Relaxed surfaces of CdS (Fm-3m)

Miller indices refer to the conventional cell with roughly a = 5.5 Å. A slab's termination, or an adsorbate's site, needn't be the most stable one. Unless it was free, the lattice is the bulk crystal's, which may come from another functional.

A (100) slab (12 Cd and 12 S atoms), relaxed in r2SCAN:
24
Lattice="3.8561 0 0 0 7.7122 0 0 0 28.0135" pbc="T T F"
S 2.249 1.91 7.083
S 1.607 5.766 7.083
Cd 0.178 0.145 7.292
Cd 3.678 4.001 7.292
Cd 1.947 1.945 9.854
S 0.018 3.855 9.945
Cd 1.909 5.801 9.854
S 3.838 7.711 9.945
S 1.903 1.935 12.619
S 1.953 5.791 12.619
Cd 0.001 0.009 12.664
Cd 3.855 3.865 12.664
Cd 1.927 1.934 15.335
Cd 1.929 5.79 15.335
S 0.025 0.007 15.379
S 3.831 3.863 15.379
S 1.946 1.944 18.053
Cd 0.019 3.854 18.144
S 1.91 5.8 18.053
Cd 3.837 7.71 18.144
Cd 1.75 1.798 20.707
Cd 2.106 5.654 20.707
S 3.535 0.032 20.915
S 0.321 3.888 20.915

A (311) slab (18 Cd and 18 S atoms), relaxed in r2SCAN with the first 14 atoms held:
36
Lattice="6.679 0 0 2.2263 7.3839 0 0 0 29.1783" pbc="T T F"
S 3.339 1.007 12.123
S 4.453 4.699 12.123
Cd 5.566 2.349 12.945
Cd 6.679 6.041 12.945
S 0 0 13.767
S 1.113 3.692 13.767
Cd 2.226 1.343 14.589
Cd 3.339 5.034 14.589
S 4.453 2.685 15.411
S 5.566 6.377 15.411
Cd 5.566 0.336 16.233
Cd 6.679 4.028 16.233
S 1.113 1.678 17.056
S 2.226 5.37 17.056
S 7.144 3.836 7.061
Cd 1.339 1.753 8.115
Cd 2.312 5.134 8.061
S 4.168 6.718 8.553
S 3.601 2.889 8.932
Cd 5.757 4.311 9.206
Cd 4.579 0.745 9.86
S 7.627 5.783 10.365
S 6.816 2.01 10.536
Cd 3.419 6.989 11.192
Cd 2.329 3.356 11.324
Cd 4.35 6.713 17.855
Cd 3.26 3.08 17.986
S 4.316 0.675 18.643
S 5.731 4.286 18.814
Cd 6.553 1.94 19.319
Cd 7.601 5.758 19.972
S 3.078 7.18 20.246
S 2.511 3.351 20.625
Cd 3.114 0.932 21.063
Cd 4.367 4.935 21.117
S 6.214 6.233 22.117
